Relaxed structures from a DFT study of SiH4 adsorbed on TiN(111), with a full layer of O in the places of the next N

They can include metastable forms and reference structures, such as a clean host or a free molecule. Learned potentials proposed many of the starting structures, and made any amorphous part.

A slab (H4N36O24SiTi48), relaxed in r2SCAN+rVV10 with the first 48 atoms held:
113
Lattice="10.3475 0 0 -5.1737 8.9612 0 0 0 26" pbc="T T F"
O 1.725 0 5
O 6.898 0 5
O -0.862 1.494 5
O 4.311 1.494 5
O 1.725 2.987 5
O 6.898 2.987 5
O -0.862 4.481 5
O 4.311 4.481 5
O -3.449 5.974 5
O 1.725 5.974 5
O -0.862 7.468 5
O 4.311 7.468 5
Ti 3.449 0 5.95
Ti 8.623 0 5.95
Ti 0.862 1.494 5.95
Ti 6.036 1.494 5.95
Ti -1.725 2.987 5.95
Ti 3.449 2.987 5.95
Ti 0.862 4.481 5.95
Ti 6.036 4.481 5.95
Ti -1.725 5.974 5.95
Ti 3.449 5.974 5.95
Ti -4.311 7.468 5.95
Ti 0.862 7.468 5.95
N 0 0 7.17
N 5.174 0 7.17
N 2.587 1.494 7.17
N 7.761 1.494 7.17
N 0 2.987 7.17
N 5.174 2.987 7.17
N -2.587 4.481 7.17
N 2.587 4.481 7.17
N 0 5.974 7.17
N 5.174 5.974 7.17
N -2.587 7.468 7.17
N 2.587 7.468 7.17
Ti 1.725 0 8.389
Ti 6.898 0 8.389
Ti -0.862 1.494 8.389
Ti 4.311 1.494 8.389
Ti 1.725 2.987 8.389
Ti 6.898 2.987 8.389
Ti -0.862 4.481 8.389
Ti 4.311 4.481 8.389
Ti -3.449 5.974 8.389
Ti 1.725 5.974 8.389
Ti -0.862 7.468 8.389
Ti 4.311 7.468 8.389
N 3.45 0.002 9.609
N 8.624 0.002 9.609
N 0.863 1.495 9.609
N 6.037 1.495 9.609
N -1.724 2.989 9.609
N 3.45 2.989 9.609
N 0.863 4.482 9.609
N 6.037 4.482 9.609
N -1.724 5.976 9.609
N 3.45 5.976 9.609
N -4.311 7.469 9.609
N 0.863 7.469 9.609
Ti 0.001 0.003 10.819
Ti 5.175 0.003 10.818
Ti 2.588 1.496 10.82
Ti 7.762 1.497 10.82
Ti 0.001 2.99 10.819
Ti 5.175 2.99 10.819
Ti -2.585 4.483 10.82
Ti 2.588 4.483 10.82
Ti 0.002 5.977 10.82
Ti 5.175 5.977 10.818
Ti -2.585 7.47 10.819
Ti 2.588 7.471 10.819
N 1.726 0.003 12.058
N 6.9 0.002 12.059
N -0.861 1.496 12.059
N 4.313 1.496 12.059
N 1.726 2.99 12.059
N 6.9 2.989 12.058
N -0.861 4.483 12.059
N 4.312 4.482 12.058
N -3.447 5.977 12.058
N 1.725 5.977 12.058
N -0.861 7.47 12.059
N 4.313 7.471 12.058
Ti 3.456 0.012 13.302
Ti 8.631 0.011 13.305
Ti 0.869 1.506 13.303
Ti 6.043 1.505 13.302
Ti -1.717 2.999 13.302
Ti 3.456 3 13.306
Ti 0.869 4.492 13.302
Ti 6.044 4.49 13.298
Ti -1.719 5.986 13.306
Ti 3.454 5.986 13.298
Ti -4.304 7.481 13.299
Ti 0.869 7.48 13.303
O 0.001 0.001 14.229
O 5.175 0.002 14.228
O 2.588 1.495 14.228
O 7.761 1.494 14.228
O 0.001 2.989 14.229
O 5.174 2.988 14.227
O -2.587 4.482 14.229
O 2.589 4.482 14.229
O 0 5.976 14.228
O 5.175 5.976 14.222
O -2.586 7.47 14.227
O 2.587 7.47 14.227
H 4.827 4.626 16.809
H 6.52 6.361 16.814
H 4.171 6.959 16.806
Si 5.171 5.982 17.299
H 5.166 5.983 18.781

A slab (H4N36O24SiTi48), relaxed in r2SCAN+rVV10 with the first 48 atoms held:
113
Lattice="10.3475 0 0 -5.1737 8.9612 0 0 0 26" pbc="T T F"
O 1.725 0 5
O 6.898 0 5
O -0.862 1.494 5
O 4.311 1.494 5
O 1.725 2.987 5
O 6.898 2.987 5
O -0.862 4.481 5
O 4.311 4.481 5
O -3.449 5.974 5
O 1.725 5.974 5
O -0.862 7.468 5
O 4.311 7.468 5
Ti 3.449 0 5.95
Ti 8.623 0 5.95
Ti 0.862 1.494 5.95
Ti 6.036 1.494 5.95
Ti -1.725 2.987 5.95
Ti 3.449 2.987 5.95
Ti 0.862 4.481 5.95
Ti 6.036 4.481 5.95
Ti -1.725 5.974 5.95
Ti 3.449 5.974 5.95
Ti -4.311 7.468 5.95
Ti 0.862 7.468 5.95
N 0 0 7.17
N 5.174 0 7.17
N 2.587 1.494 7.17
N 7.761 1.494 7.17
N 0 2.987 7.17
N 5.174 2.987 7.17
N -2.587 4.481 7.17
N 2.587 4.481 7.17
N 0 5.974 7.17
N 5.174 5.974 7.17
N -2.587 7.468 7.17
N 2.587 7.468 7.17
Ti 1.725 0 8.389
Ti 6.898 0 8.389
Ti -0.862 1.494 8.389
Ti 4.311 1.494 8.389
Ti 1.725 2.987 8.389
Ti 6.898 2.987 8.389
Ti -0.862 4.481 8.389
Ti 4.311 4.481 8.389
Ti -3.449 5.974 8.389
Ti 1.725 5.974 8.389
Ti -0.862 7.468 8.389
Ti 4.311 7.468 8.389
N 3.45 0.002 9.609
N 8.624 0.002 9.609
N 0.863 1.495 9.609
N 6.037 1.495 9.609
N -1.724 2.989 9.609
N 3.45 2.989 9.609
N 0.863 4.482 9.609
N 6.037 4.482 9.609
N -1.724 5.976 9.609
N 3.45 5.976 9.609
N -4.311 7.469 9.609
N 0.863 7.469 9.609
Ti 0.002 0.002 10.819
Ti 5.175 0.003 10.819
Ti 2.588 1.496 10.82
Ti 7.762 1.496 10.819
Ti 0.001 2.989 10.819
Ti 5.175 2.99 10.819
Ti -2.585 4.483 10.82
Ti 2.588 4.483 10.82
Ti 0.001 5.977 10.818
Ti 5.176 5.977 10.82
Ti -2.585 7.47 10.819
Ti 2.589 7.47 10.819
N 1.726 0.002 12.059
N 6.9 0.003 12.058
N -0.861 1.496 12.059
N 4.313 1.496 12.059
N 1.727 2.989 12.058
N 6.9 2.989 12.059
N -0.861 4.482 12.058
N 4.313 4.483 12.059
N -3.448 5.976 12.058
N 1.727 5.977 12.057
N -0.861 7.471 12.058
N 4.313 7.47 12.059
Ti 3.457 0.011 13.305
Ti 8.631 0.012 13.304
Ti 0.87 1.505 13.303
Ti 6.043 1.506 13.303
Ti -1.717 3 13.305
Ti 3.457 2.999 13.303
Ti 0.871 4.49 13.297
Ti 6.043 4.493 13.302
Ti -1.719 5.986 13.3
Ti 3.456 5.986 13.305
Ti -4.304 7.479 13.301
Ti 0.87 7.481 13.299
O 0.001 0.002 14.228
O 5.176 0.001 14.228
O 2.588 1.494 14.228
O 7.762 1.495 14.228
O 0.001 2.988 14.227
O 5.175 2.988 14.228
O -2.585 4.482 14.228
O 2.588 4.482 14.228
O 0.001 5.976 14.223
O 5.174 5.976 14.228
O -2.585 7.469 14.228
O 2.588 7.47 14.227
H -0.629 4.731 16.826
H 1.407 6.045 16.81
H -0.749 7.152 16.828
Si 0.014 5.976 17.31
H 0.027 5.974 18.793

A slab (H4N36O24SiTi48), relaxed in rev-vdW-DF2 with the first 48 atoms held:
113
Lattice="10.362 0 0 -5.181 8.9737 0 0 0 26.0364" pbc="T T F"
O 1.727 0 5.007
O 6.908 0 5.007
O -0.863 1.496 5.007
O 4.317 1.496 5.007
O 1.727 2.991 5.007
O 6.908 2.991 5.007
O -0.863 4.487 5.007
O 4.317 4.487 5.007
O -3.454 5.982 5.007
O 1.727 5.982 5.007
O -0.863 7.479 5.007
O 4.317 7.479 5.007
Ti 3.454 0 5.958
Ti 8.635 0 5.958
Ti 0.863 1.496 5.958
Ti 6.045 1.496 5.958
Ti -1.727 2.991 5.958
Ti 3.454 2.991 5.958
Ti 0.863 4.487 5.958
Ti 6.045 4.487 5.958
Ti -1.727 5.982 5.958
Ti 3.454 5.982 5.958
Ti -4.317 7.479 5.958
Ti 0.863 7.479 5.958
N 0 0 7.18
N 5.181 0 7.18
N 2.591 1.496 7.18
N 7.772 1.496 7.18
N 0 2.991 7.18
N 5.181 2.991 7.18
N -2.591 4.487 7.18
N 2.591 4.487 7.18
N 0 5.982 7.18
N 5.181 5.982 7.18
N -2.591 7.479 7.18
N 2.591 7.479 7.18
Ti 1.727 0 8.401
Ti 6.908 0 8.401
Ti -0.863 1.496 8.401
Ti 4.317 1.496 8.401
Ti 1.727 2.991 8.401
Ti 6.908 2.991 8.401
Ti -0.863 4.487 8.401
Ti 4.317 4.487 8.401
Ti -3.454 5.982 8.401
Ti 1.727 5.982 8.401
Ti -0.863 7.479 8.401
Ti 4.317 7.479 8.401
N 3.455 0.002 9.622
N 8.636 0.002 9.622
N 0.865 1.497 9.622
N 6.045 1.497 9.622
N -1.726 2.993 9.622
N 3.455 2.993 9.622
N 0.864 4.489 9.622
N 6.045 4.488 9.622
N -1.726 5.984 9.622
N 3.455 5.984 9.622
N -4.316 7.48 9.622
N 0.864 7.48 9.622
Ti 0.002 0.003 10.834
Ti 5.183 0.003 10.834
Ti 2.592 1.498 10.835
Ti 7.773 1.499 10.835
Ti 0.002 2.994 10.834
Ti 5.183 2.994 10.834
Ti -2.589 4.49 10.834
Ti 2.592 4.49 10.834
Ti 0.002 5.986 10.835
Ti 5.183 5.986 10.833
Ti -2.588 7.481 10.835
Ti 2.592 7.481 10.834
N 1.729 0.003 12.072
N 6.909 0.003 12.073
N -0.862 1.498 12.073
N 4.319 1.498 12.073
N 1.728 2.994 12.073
N 6.91 2.993 12.072
N -0.862 4.489 12.073
N 4.318 4.489 12.072
N -3.452 5.985 12.072
N 1.728 5.985 12.073
N -0.862 7.481 12.073
N 4.318 7.481 12.072
Ti 3.46 0.011 13.319
Ti 8.641 0.01 13.32
Ti 0.87 1.506 13.32
Ti 6.05 1.507 13.32
Ti -1.721 3.002 13.319
Ti 3.461 3.002 13.32
Ti 0.87 4.498 13.32
Ti 6.051 4.497 13.314
Ti -1.722 5.994 13.321
Ti 3.459 5.993 13.314
Ti -4.311 7.49 13.314
Ti 0.87 7.489 13.319
O 5.182 5.984 14.249
O 0.001 0.002 14.253
O 5.182 0.002 14.255
O 2.591 1.498 14.255
O 7.773 1.497 14.255
O 0.001 2.993 14.254
O 5.181 2.994 14.255
O -2.589 4.489 14.253
O 2.591 4.488 14.253
O 0 5.984 14.255
O -2.59 7.479 14.255
O 2.592 7.479 14.255
H 6.218 5.035 16.908
H 3.839 5.564 16.909
H 5.486 7.36 16.907
Si 5.181 5.987 17.4
H 5.182 5.988 18.89

A slab (H4N36O24SiTi48), relaxed in vdW-DF2 with the first 48 atoms held:
113
Lattice="10.6041 0 0 -5.3021 9.1834 0 0 0 26.6448" pbc="T T F"
O 1.768 0 5.124
O 7.069 0 5.124
O -0.883 1.531 5.124
O 4.418 1.531 5.124
O 1.768 3.061 5.124
O 7.069 3.061 5.124
O -0.883 4.592 5.124
O 4.418 4.592 5.124
O -3.535 6.122 5.124
O 1.768 6.122 5.124
O -0.883 7.653 5.124
O 4.418 7.653 5.124
Ti 3.534 0 6.098
Ti 8.837 0 6.098
Ti 0.883 1.531 6.098
Ti 6.186 1.531 6.098
Ti -1.768 3.061 6.098
Ti 3.534 3.061 6.098
Ti 0.883 4.592 6.098
Ti 6.186 4.592 6.098
Ti -1.768 6.122 6.098
Ti 3.534 6.122 6.098
Ti -4.418 7.653 6.098
Ti 0.883 7.653 6.098
N 0 0 7.348
N 5.302 0 7.348
N 2.651 1.531 7.348
N 7.953 1.531 7.348
N 0 3.061 7.348
N 5.302 3.061 7.348
N -2.651 4.592 7.348
N 2.651 4.592 7.348
N 0 6.122 7.348
N 5.302 6.122 7.348
N -2.651 7.653 7.348
N 2.651 7.653 7.348
Ti 1.768 0 8.597
Ti 7.069 0 8.597
Ti -0.883 1.531 8.597
Ti 4.418 1.531 8.597
Ti 1.768 3.061 8.597
Ti 7.069 3.061 8.597
Ti -0.883 4.592 8.597
Ti 4.418 4.592 8.597
Ti -3.535 6.122 8.597
Ti 1.768 6.122 8.597
Ti -0.883 7.653 8.597
Ti 4.418 7.653 8.597
N 3.535 0.001 9.847
N 8.837 0.001 9.847
N 0.884 1.532 9.847
N 6.186 1.532 9.847
N -1.767 3.062 9.847
N 3.535 3.062 9.847
N 0.884 4.593 9.847
N 6.186 4.592 9.846
N -1.766 6.123 9.847
N 3.535 6.123 9.846
N -4.418 7.654 9.846
N 0.884 7.654 9.847
Ti 0 0.001 11.085
Ti 5.302 0.001 11.084
Ti 2.651 1.53 11.085
Ti 7.953 1.532 11.086
Ti 0 3.062 11.083
Ti 5.302 3.062 11.086
Ti -2.651 4.593 11.085
Ti 2.651 4.592 11.085
Ti 0.001 6.123 11.086
Ti 5.302 6.123 11.084
Ti -2.65 7.653 11.085
Ti 2.652 7.654 11.085
N 1.769 0.003 12.35
N 4.419 4.593 12.349
N -3.532 6.125 12.349
N 4.419 7.656 12.349
N 7.07 0.003 12.35
N -0.882 1.533 12.35
N 4.42 1.533 12.35
N 1.768 3.063 12.35
N 7.071 3.063 12.35
N -0.882 4.594 12.35
N 1.768 6.125 12.35
N -0.883 7.655 12.351
Ti 3.545 0.017 13.637
Ti 8.847 0.016 13.641
Ti 0.894 1.548 13.639
Ti 6.196 1.548 13.639
Ti -1.758 3.079 13.637
Ti 3.546 3.079 13.641
Ti 0.894 4.609 13.639
Ti 6.196 4.608 13.631
Ti -1.759 6.141 13.642
Ti 3.543 6.139 13.63
Ti -4.409 7.671 13.631
Ti 0.894 7.67 13.637
O 0.001 0.004 14.56
O 5.303 0.003 14.562
O 2.652 1.534 14.561
O 7.955 1.533 14.561
O 0.001 3.064 14.561
O 5.303 3.064 14.561
O -2.649 4.595 14.56
O 2.652 4.593 14.561
O 0 6.124 14.562
O 5.303 6.125 14.555
O -2.65 7.655 14.561
O 2.653 7.657 14.561
H 5.85 7.454 17.25
H 6.119 5.05 17.289
H 3.902 6.02 17.263
Si 5.288 6.182 17.758
H 5.281 6.206 19.236
